Relaxed structures from a DFT study of gaseous Fe(NO)2; name: dinitrosyliron

They can include metastable forms and fragments. An ion may have rearranged or come apart. Learned potentials proposed many of the starting structures.

The neutral form of Fe(NO)2 (1 Fe, 2 N and 2 O atoms, singlet), relaxed in ωB97X-D3(BJ):
5
pbc="F F F"
Fe 0 0 0
N -0.273 -1.417 1.011
O -0.46 -2.368 1.689
N 0.274 1.417 -1.011
O 0.459 2.368 -1.689

The cation of Fe(NO)2 (1 Fe, 2 N and 2 O atoms, charge +1, doublet), relaxed in ωB97X-D3(BJ):
5
pbc="F F F"
Fe -0.896 0.032 -0.234
N -0.354 -1.353 0.693
O 0.188 -2.148 1.297
N 0.121 1.362 -0.756
O 0.942 2.107 -1.001

The anion of Fe(NO)2 (1 Fe, 2 N and 2 O atoms, charge -1, doublet), relaxed in ωB97X-D3(BJ):
5
pbc="F F F"
Fe -0.106 0.06 0.068
N -0.332 -1.369 1.041
O -0.451 -2.381 1.691
N 0.473 1.298 -1.132
O 0.416 2.391 -1.668
